Relaxed structures from a DFT study of CH2 adsorbed on Mo(321)

They can include metastable forms and reference structures, such as a clean host or a free molecule. Learned potentials proposed many of the starting structures, and made any amorphous part.

A slab (CH2Mo66), relaxed in rev-vdW-DF2 with the first 30 atoms held:
69
Lattice="9.9571 0 0 -1.9914 11.1768 0 0 0 22.5" pbc="T T F"
Mo 0 0 6
Mo 7.966 1.863 6
Mo 5.974 3.726 6
Mo 3.983 5.588 6
Mo 1.991 7.451 6
Mo 0 9.314 6
Mo 2.987 0.532 6.841
Mo 0.996 2.395 6.841
Mo 8.961 4.258 6.841
Mo 6.97 6.121 6.841
Mo 4.978 7.983 6.841
Mo 2.987 9.846 6.841
Mo 5.974 1.065 7.683
Mo 3.983 2.927 7.683
Mo 1.991 4.79 7.683
Mo 0 6.653 7.683
Mo 7.966 8.516 7.683
Mo 5.974 10.379 7.683
Mo 8.961 1.597 8.525
Mo 6.97 3.46 8.525
Mo 4.978 5.322 8.525
Mo 2.987 7.185 8.525
Mo 0.996 9.048 8.525
Mo -0.996 10.911 8.525
Mo 3.983 0.266 9.366
Mo 1.991 2.129 9.366
Mo 0 3.992 9.366
Mo 7.966 5.854 9.366
Mo 5.974 7.717 9.366
Mo 3.983 9.58 9.366
Mo 6.991 0.79 10.211
Mo 4.999 2.653 10.215
Mo 3.007 4.518 10.216
Mo 1.014 6.379 10.218
Mo -0.974 8.239 10.22
Mo 6.992 10.099 10.22
Mo 0.038 1.302 11.069
Mo 8.005 3.175 11.068
Mo 6.009 5.034 11.08
Mo 4.016 6.891 11.052
Mo 2.032 8.752 11.075
Mo 0.04 10.618 11.071
Mo 3.021 1.836 11.9
Mo 1.038 3.703 11.907
Mo -0.95 5.569 11.907
Mo 6.996 7.433 11.913
Mo 4.993 9.288 11.897
Mo 3.028 11.157 11.903
Mo 7.995 0.525 12.763
Mo 5.994 2.374 12.769
Mo 4.014 4.248 12.771
Mo 2.032 6.108 12.769
Mo 0.049 7.967 12.778
Mo 7.985 9.81 12.781
Mo 0.957 1.074 13.481
Mo 8.938 2.945 13.484
Mo 6.958 4.75 13.481
Mo 4.942 6.65 13.532
Mo 2.986 8.542 13.476
Mo 0.963 10.412 13.483
Mo 3.951 1.572 14.215
Mo 1.98 3.429 14.213
Mo -0.037 5.321 14.23
Mo 7.937 7.104 14.235
Mo 3.986 10.906 14.228
Mo 5.952 9.108 14.26
C 6.076 7.259 15.416
H 6.901 6.674 15.957
H 5.284 7.285 16.187

A slab (CH2Mo66), relaxed in rev-vdW-DF2 with the first 30 atoms held:
69
Lattice="9.9571 0 0 -1.9914 11.1768 0 0 0 22.5" pbc="T T F"
Mo 0 0 6
Mo 7.966 1.863 6
Mo 5.974 3.726 6
Mo 3.983 5.588 6
Mo 1.991 7.451 6
Mo 0 9.314 6
Mo 2.987 0.532 6.841
Mo 0.996 2.395 6.841
Mo 8.961 4.258 6.841
Mo 6.97 6.121 6.841
Mo 4.978 7.983 6.841
Mo 2.987 9.846 6.841
Mo 5.974 1.065 7.683
Mo 3.983 2.927 7.683
Mo 1.991 4.79 7.683
Mo 0 6.653 7.683
Mo 7.966 8.516 7.683
Mo 5.974 10.379 7.683
Mo 8.961 1.597 8.525
Mo 6.97 3.46 8.525
Mo 4.978 5.322 8.525
Mo 2.987 7.185 8.525
Mo 0.996 9.048 8.525
Mo -0.996 10.911 8.525
Mo 3.983 0.266 9.366
Mo 1.991 2.129 9.366
Mo 0 3.992 9.366
Mo 7.966 5.854 9.366
Mo 5.974 7.717 9.366
Mo 3.983 9.58 9.366
Mo 6.988 0.791 10.214
Mo 4.996 2.658 10.229
Mo 3.005 4.514 10.209
Mo 1.018 6.37 10.222
Mo -0.976 8.243 10.213
Mo 6.988 10.101 10.215
Mo 0.038 1.3 11.064
Mo 8.005 3.179 11.071
Mo 6.016 5.024 11.075
Mo 4.02 6.893 11.072
Mo 2.029 8.754 11.065
Mo 0.038 10.615 11.07
Mo 3.026 1.84 11.914
Mo 1.032 3.702 11.912
Mo -0.942 5.587 11.888
Mo 7.011 7.417 11.911
Mo 5.014 9.298 11.906
Mo 3.016 11.147 11.91
Mo 7.998 0.525 12.776
Mo 6.026 2.365 12.778
Mo 3.986 4.267 12.78
Mo 2.021 6.105 12.779
Mo 0.031 7.989 12.781
Mo 7.98 9.827 12.767
Mo 0.989 1.061 13.489
Mo 8.958 2.948 13.469
Mo 6.929 4.776 13.538
Mo 4.942 6.751 13.485
Mo 2.952 8.533 13.491
Mo 0.943 10.37 13.493
Mo 4.029 1.596 14.233
Mo 1.883 3.43 14.236
Mo -0.049 5.305 14.216
Mo 7.941 7.149 14.222
Mo 5.962 9.046 14.231
Mo 3.942 10.876 14.225
C 5.384 3.473 14.579
H 4.454 4.161 14.76
H 5.802 3.401 15.601

A slab (CH2Mo66), relaxed in rev-vdW-DF2 with the first 30 atoms held:
69
Lattice="9.9571 0 0 -1.9914 11.1768 0 0 0 22.5" pbc="T T F"
Mo 0 0 6
Mo 7.966 1.863 6
Mo 5.974 3.726 6
Mo 3.983 5.588 6
Mo 1.991 7.451 6
Mo 0 9.314 6
Mo 2.987 0.532 6.841
Mo 0.996 2.395 6.841
Mo 8.961 4.258 6.841
Mo 6.97 6.121 6.841
Mo 4.978 7.983 6.841
Mo 2.987 9.846 6.841
Mo 5.974 1.065 7.683
Mo 3.983 2.927 7.683
Mo 1.991 4.79 7.683
Mo 0 6.653 7.683
Mo 7.966 8.516 7.683
Mo 5.974 10.379 7.683
Mo 8.961 1.597 8.525
Mo 6.97 3.46 8.525
Mo 4.978 5.322 8.525
Mo 2.987 7.185 8.525
Mo 0.996 9.048 8.525
Mo -0.996 10.911 8.525
Mo 3.983 0.266 9.366
Mo 1.991 2.129 9.366
Mo 0 3.992 9.366
Mo 7.966 5.854 9.366
Mo 5.974 7.717 9.366
Mo 3.983 9.58 9.366
Mo 6.983 0.799 10.224
Mo 4.997 2.644 10.197
Mo 3.008 4.513 10.228
Mo 1.02 6.381 10.207
Mo -0.977 8.243 10.212
Mo 6.991 10.107 10.213
Mo 0.041 1.313 11.079
Mo 8.003 3.168 11.086
Mo 6.011 5.018 11.074
Mo 4.028 6.892 11.069
Mo 2.03 8.755 11.065
Mo 0.038 10.623 11.067
Mo 3.04 1.842 11.913
Mo 1.048 3.703 11.89
Mo -0.949 5.555 11.915
Mo 7.012 7.44 11.9
Mo 5.019 9.283 11.895
Mo 3.025 11.143 11.903
Mo 7.998 0.471 12.762
Mo 5.99 2.377 12.818
Mo 4.018 4.255 12.758
Mo 2.018 6.105 12.778
Mo 0.037 7.969 12.756
Mo 7.998 9.842 12.771
Mo 0.969 1.087 13.494
Mo 8.931 2.93 13.536
Mo 6.975 4.891 13.542
Mo 4.954 6.676 13.492
Mo 2.961 8.539 13.483
Mo 0.965 10.396 13.483
Mo 3.957 1.547 14.234
Mo 1.949 3.45 14.203
Mo 0.008 5.316 14.226
Mo 7.964 7.199 14.226
Mo 5.959 9.015 14.225
Mo 3.953 10.843 14.216
C 7.028 3.009 14.68
H 6.574 3.915 15.244
H 7.215 2.316 15.515

A slab (CH2Mo66), relaxed in rev-vdW-DF2 with the first 30 atoms held:
69
Lattice="9.9571 0 0 -1.9914 11.1768 0 0 0 22.5" pbc="T T F"
Mo 0 0 6
Mo 7.966 1.863 6
Mo 5.974 3.726 6
Mo 3.983 5.588 6
Mo 1.991 7.451 6
Mo 0 9.314 6
Mo 2.987 0.532 6.841
Mo 0.996 2.395 6.841
Mo 8.961 4.258 6.841
Mo 6.97 6.121 6.841
Mo 4.978 7.983 6.841
Mo 2.987 9.846 6.841
Mo 5.974 1.065 7.683
Mo 3.983 2.927 7.683
Mo 1.991 4.79 7.683
Mo 0 6.653 7.683
Mo 7.966 8.516 7.683
Mo 5.974 10.379 7.683
Mo 8.961 1.597 8.525
Mo 6.97 3.46 8.525
Mo 4.978 5.322 8.525
Mo 2.987 7.185 8.525
Mo 0.996 9.048 8.525
Mo -0.996 10.911 8.525
Mo 3.983 0.266 9.366
Mo 1.991 2.129 9.366
Mo 0 3.992 9.366
Mo 7.966 5.854 9.366
Mo 5.974 7.717 9.366
Mo 3.983 9.58 9.366
Mo 6.99 0.789 10.21
Mo 5 2.654 10.217
Mo 3.008 4.516 10.215
Mo 1.012 6.376 10.217
Mo -0.974 8.239 10.221
Mo 6.992 10.096 10.221
Mo 4.015 6.882 11.049
Mo 0.039 1.301 11.069
Mo 8.008 3.172 11.064
Mo 6.008 5.038 11.077
Mo 2.03 8.751 11.076
Mo 0.04 10.618 11.069
Mo 3.022 1.836 11.9
Mo 1.04 3.701 11.911
Mo -0.948 5.571 11.904
Mo 6.997 7.431 11.925
Mo 4.987 9.286 11.899
Mo 3.027 11.159 11.9
Mo 7.998 0.524 12.761
Mo 5.999 2.379 12.769
Mo 4.019 4.246 12.776
Mo 2.033 6.104 12.766
Mo 0.045 7.961 12.78
Mo 7.984 9.815 12.782
Mo 0.96 1.074 13.483
Mo 8.939 2.943 13.486
Mo 6.971 4.76 13.468
Mo 4.938 6.657 13.539
Mo 2.973 8.541 13.476
Mo 0.961 10.413 13.484
Mo 3.958 1.565 14.217
Mo 1.989 3.427 14.215
Mo -0.024 5.32 14.223
Mo 7.929 7.13 14.248
Mo 3.982 10.913 14.234
Mo 5.916 9.142 14.258
C 6.062 7.283 15.403
H 5.528 8.108 15.994
H 6.163 6.484 16.158

A slab (CH2Mo66), relaxed in rev-vdW-DF2 with the first 30 atoms held:
69
Lattice="9.9571 0 0 -1.9914 11.1768 0 0 0 22.5" pbc="T T F"
Mo 0 0 6
Mo 7.966 1.863 6
Mo 5.974 3.726 6
Mo 3.983 5.588 6
Mo 1.991 7.451 6
Mo 0 9.314 6
Mo 2.987 0.532 6.841
Mo 0.996 2.395 6.841
Mo 8.961 4.258 6.841
Mo 6.97 6.121 6.841
Mo 4.978 7.983 6.841
Mo 2.987 9.846 6.841
Mo 5.974 1.065 7.683
Mo 3.983 2.927 7.683
Mo 1.991 4.79 7.683
Mo 0 6.653 7.683
Mo 7.966 8.516 7.683
Mo 5.974 10.379 7.683
Mo 8.961 1.597 8.525
Mo 6.97 3.46 8.525
Mo 4.978 5.322 8.525
Mo 2.987 7.185 8.525
Mo 0.996 9.048 8.525
Mo -0.996 10.911 8.525
Mo 3.983 0.266 9.366
Mo 1.991 2.129 9.366
Mo 0 3.992 9.366
Mo 7.966 5.854 9.366
Mo 5.974 7.717 9.366
Mo 3.983 9.58 9.366
Mo 6.991 0.788 10.22
Mo 5.001 2.647 10.22
Mo 3.008 4.516 10.211
Mo 1.016 6.379 10.215
Mo -0.976 8.244 10.216
Mo 6.988 10.104 10.217
Mo 0.041 1.301 11.075
Mo 8.006 3.167 11.07
Mo 6.012 5.028 11.069
Mo 4.022 6.901 11.068
Mo 2.026 8.76 11.081
Mo 0.033 10.617 11.052
Mo 3.001 1.837 11.898
Mo 1.037 3.706 11.903
Mo -0.962 5.562 11.9
Mo 7.013 7.428 11.907
Mo 5.024 9.295 11.906
Mo 3.013 11.158 11.914
Mo 8.014 0.516 12.778
Mo 5.994 2.36 12.78
Mo 4.012 4.251 12.764
Mo 2.011 6.1 12.769
Mo 0.031 7.974 12.771
Mo 8.005 9.834 12.768
Mo 0.995 1.09 13.478
Mo 8.928 2.96 13.484
Mo 6.931 4.8 13.482
Mo 4.955 6.671 13.484
Mo 2.975 8.476 13.48
Mo 0.958 10.376 13.533
Mo 1.994 3.456 14.227
Mo -0.032 5.298 14.215
Mo 7.954 7.156 14.213
Mo 5.938 9.046 14.23
Mo 3.953 10.832 14.235
Mo 3.963 1.657 14.26
C 2.091 10.986 15.416
H 2.913 10.399 15.956
H 1.299 11.02 16.186
